Relaxed surfaces of PbO2 (P42/mnm)

Miller indices refer to the conventional cell with roughly a = 5.0 Å, c = 3.4 Å. A slab's termination, or an adsorbate's site, needn't be the most stable one. Unless it was free, the lattice is the bulk crystal's, which may come from another functional.

A (310) slab (28 O and 14 Pb atoms), relaxed in r2SCAN with the first 18 atoms held:
42
Lattice="3.4045 0 0 0 15.7653 0 0 0 27.2786" pbc="T T F"
O 0 11.643 11.332
O 1.702 9.098 11.578
O 1.702 1.938 11.94
O 0 15.158 12.186
Pb 0 3.153 12.547
Pb 1.702 11.036 12.547
O 0 6.914 12.908
O 1.702 4.368 13.155
O 1.702 12.973 13.516
O 0 10.428 13.763
Pb 1.702 6.306 14.124
Pb 0 14.189 14.124
O 0 2.184 14.485
O 1.702 15.404 14.731
O 1.702 8.244 15.093
O 0 5.698 15.339
Pb 1.702 1.577 15.7
Pb 0 9.459 15.7
O 1.702 0.43 6.98
Pb 0 1.427 7.774
O 1.702 2.78 8.249
O 0 5.4 8.243
O 1.702 11.569 8.6
Pb 1.702 4.698 9.271
Pb 0 12.568 9.384
O 0 0.615 9.757
O 1.702 13.901 9.895
O 1.702 6.866 10.145
O 0 4.202 10.664
Pb 1.702 0.013 10.981
Pb 0 7.829 11.007
O 0 13.273 16.085
O 1.702 10.639 16.374
O 0 1.142 16.906
O 1.702 3.56 16.889
Pb 0 4.8 17.259
Pb 1.702 12.578 17.324
O 0 8.446 17.617
O 1.702 5.871 18.185
O 0 12.287 18.563
Pb 1.702 7.913 18.957
O 0 7.787 20.206

A (211) slab (24 O and 12 Pb atoms), relaxed in r2SCAN:
36
Lattice="6.037 0 0 2.197 7.5148 0 0 0 24.8922" pbc="T T F"
O 2.369 2.376 7.056
O 5.499 1.564 7.691
O 4.926 6.74 7.813
Pb 1.265 0.607 7.919
Pb 2.13 4.142 7.966
O 1.969 6.205 8.131
O 6.303 4.247 8.984
Pb 6.227 6.344 9.518
Pb 5.185 2.497 9.61
O 3.467 3.836 9.563
O 1.045 1.417 9.887
O 3.945 0.862 10.22
O 4.55 6.329 10.935
O 7.565 5.909 11.28
Pb 2.215 0.898 11.584
O 5.054 3.358 11.624
Pb 3.327 4.679 11.596
O 2.091 3.007 12.154
O 0.383 0.897 12.738
O 3.457 0.546 13.268
Pb 6.296 3.006 13.309
Pb 7.381 6.74 13.296
O 3.143 5.51 13.612
O 6.158 5.09 13.957
O 4.566 3.042 14.672
O 1.429 2.487 15.005
O 5.044 0.068 15.329
Pb 3.326 1.407 15.282
Pb 4.481 5.075 15.375
O 4.405 7.172 15.908
O 2.702 5.213 16.761
Pb 2.541 7.277 16.926
Pb 1.209 3.297 16.973
O 5.782 4.679 17.08
O 3.012 2.34 17.201
O 6.142 1.528 17.836

A (112) slab (56 O and 28 Pb atoms), relaxed in r2SCAN with the first 34 atoms held:
84
Lattice="7.8294 0 0 0 14.1009 0 0 0 25.1503" pbc="T T F"
O 4.184 3.525 10.627
O 4.184 10.576 10.627
Pb 2.961 0 11.218
Pb 6.876 0 11.218
O 6.876 2.166 11.218
O 6.876 4.884 11.218
Pb 2.961 7.05 11.218
Pb 6.876 7.05 11.218
O 6.876 9.217 11.218
O 6.876 11.934 11.218
O 1.737 3.525 11.809
O 1.737 10.576 11.809
O 1.01 0 12.16
O 1.01 7.05 12.16
O 3.701 1.359 12.751
Pb 3.701 3.525 12.751
Pb 7.616 3.525 12.751
O 3.701 5.692 12.751
O 3.701 8.409 12.751
Pb 3.701 10.576 12.751
Pb 7.616 10.576 12.751
O 3.701 12.742 12.751
O 6.392 0 13.342
O 6.392 7.05 13.342
O 5.665 3.525 13.693
O 5.665 10.576 13.693
Pb 0.527 0 14.284
Pb 4.441 0 14.284
O 0.527 2.166 14.284
O 0.527 4.884 14.284
Pb 0.527 7.05 14.284
Pb 4.441 7.05 14.284
O 0.527 9.217 14.284
O 0.527 11.934 14.284
O 2.747 14.099 6.941
O 4.438 3.575 7.695
O 4.434 10.534 7.697
Pb 4.837 0.001 7.941
O 5.361 4.612 7.896
O 5.352 9.492 7.897
O 5.198 2.43 7.968
O 5.2 11.675 7.968
Pb 1.271 7.051 8.069
Pb 5.044 7.05 8.182
Pb 1.294 0 8.274
O 0.402 3.5 8.676
O 0.401 10.6 8.674
O 7.246 0.001 9.009
O 7.158 7.051 9.051
O 2.338 5.715 9.537
O 2.337 8.387 9.538
O 2.307 1.373 9.627
O 2.304 12.727 9.63
Pb 6.3 3.512 9.663
Pb 2.191 3.553 9.743
Pb 2.19 10.548 9.742
Pb 6.3 10.589 9.662
O 4.9 14.099 10.229
O 4.892 7.051 10.353
O 3.23 10.548 14.904
O 3.231 3.506 14.968
O 2.489 7.078 15.135
O 2.487 14.085 15.125
Pb 5.284 3.485 15.761
Pb 5.201 10.554 15.762
O 5.072 1.321 15.927
O 5.052 5.67 15.895
O 5.114 8.391 15.948
O 5.091 12.711 15.916
Pb 1.235 3.524 15.97
Pb 1.359 10.587 15.95
O 7.824 7.079 16.382
O 0.005 14.088 16.383
O 7.069 3.568 16.851
Pb 1.985 0.021 17.189
Pb 1.975 7.034 17.196
O 7.049 10.62 17.278
Pb 5.951 6.934 17.442
O 2.172 12.111 17.442
O 2.044 2.031 17.478
O 2.049 5.026 17.479
O 2.074 9.045 17.485
Pb 5.965 14.024 17.473
O 6.982 11.598 18.132

A (301) slab (28 O and 14 Pb atoms), relaxed in r2SCAN:
42
Lattice="4.9854 0 0 0 11.3654 0 0 0 23.6138" pbc="T T F"
O 3.656 1.805 7.157
O 1.784 5.286 7.153
O 3.823 7.487 7.157
O 0.709 10.969 7.153
Pb 2.689 3.504 7.576
Pb 4.79 9.187 7.576
Pb 4.931 0.902 8.73
O 1.059 2.775 8.745
Pb 2.547 6.585 8.73
O 1.434 8.458 8.745
O 3.704 4.738 8.97
O 3.774 10.421 8.97
O 1.37 0.191 10.273
O 3.911 2.058 10.288
Pb 0.106 3.929 10.344
O 1.122 5.874 10.273
O 3.567 7.741 10.288
Pb 2.387 9.612 10.344
O 1.533 3.233 11.739
O 0.96 8.915 11.739
Pb 2.493 1.309 11.807
Pb 0 6.992 11.807
O 4.026 5.068 11.875
O 3.452 10.751 11.875
O 1.074 0.56 13.326
O 3.615 2.427 13.341
Pb 2.598 4.372 13.27
O 1.419 6.243 13.326
O 3.863 8.11 13.341
Pb 4.88 10.054 13.27
O 1.212 3.563 14.643
O 1.281 9.246 14.643
Pb 0.054 1.716 14.884
O 3.552 5.525 14.869
Pb 2.439 7.398 14.884
O 3.926 11.208 14.869
Pb 0.196 4.797 16.038
Pb 2.297 10.479 16.038
O 1.33 0.814 16.457
O 4.277 3.014 16.461
O 1.163 6.496 16.457
O 3.201 8.697 16.461

A (201) slab (24 O and 12 Pb atoms), relaxed in r2SCAN:
36
Lattice="4.9854 0 0 0 8.4391 0 0 0 25.9427" pbc="T T F"
O 3.471 6.475 7.113
O 1.766 1.565 7.517
Pb 2.586 8.16 7.751
O 4.06 3.558 8.091
Pb 4.74 5.419 8.586
O 0.841 7.314 8.694
Pb 2.505 2.66 9.274
O 3.475 0.669 9.419
O 1.557 4.622 9.545
O 3.928 6.342 10.315
Pb 0.053 8.241 10.55
O 0.974 1.776 10.606
O 3.456 3.455 11.137
Pb 2.444 5.336 11.47
O 1.532 7.307 11.748
O 4.103 0.575 12.35
Pb 4.982 2.553 12.403
O 0.893 4.513 12.654
O 3.385 6.178 13.288
Pb 2.49 8.138 13.54
O 1.61 1.676 13.593
O 4.025 3.384 14.194
Pb 4.936 5.355 14.472
O 0.963 7.236 14.805
O 3.467 0.476 15.337
Pb 2.546 2.45 15.393
O 1.435 4.349 15.628
O 4.049 6.069 16.398
O 0.982 1.582 16.524
Pb 0.012 8.03 16.668
O 3.334 3.376 17.249
Pb 2.247 5.272 17.356
O 1.567 7.133 17.852
Pb 0.093 2.531 18.192
O 4.259 0.686 18.426
O 0.979 4.215 18.829
